Relaxed surfaces of GaNY3 (Pm-3m)

Miller indices refer to the conventional cell with roughly a = 4.8 Å. A slab's termination, or an adsorbate's site, needn't be the most stable one. Unless it was free, the lattice is the bulk crystal's, which may come from another functional.

A (100) slab with GaY beyond the crystal's formula (Ga3N2Y7), relaxed in r2SCAN+rVV10:
12
Lattice="4.7229 0 0 0 4.7229 0 0 0 24.7458" pbc="T T F"
Y 2.361 2.361 7.623
Ga 0 0 8.014
Y 2.361 0 9.989
Y 0 2.361 9.989
N 2.361 2.361 9.966
Ga 0 0 12.373
Y 2.361 2.361 12.373
Y 2.361 0 14.756
Y 0 2.361 14.756
N 2.361 2.361 14.78
Ga 0 0 16.732
Y 2.361 2.361 17.122

A (100) slab with NY2 beyond the crystal's formula (Ga2N3Y8), relaxed in r2SCAN+rVV10:
13
Lattice="4.7229 0 0 0 4.7229 0 0 0 24.7458" pbc="T T F"
Y 2.361 0 7.544
Y 0 2.361 7.544
N 2.361 2.361 7.691
Ga 0 0 9.996
Y 2.361 2.361 9.992
Y 2.361 0 12.373
Y 0 2.361 12.373
N 2.361 2.361 12.373
Ga 0 0 14.749
Y 2.361 2.361 14.753
N 2.361 2.361 17.055
Y 2.361 0 17.202
Y 0 2.361 17.202
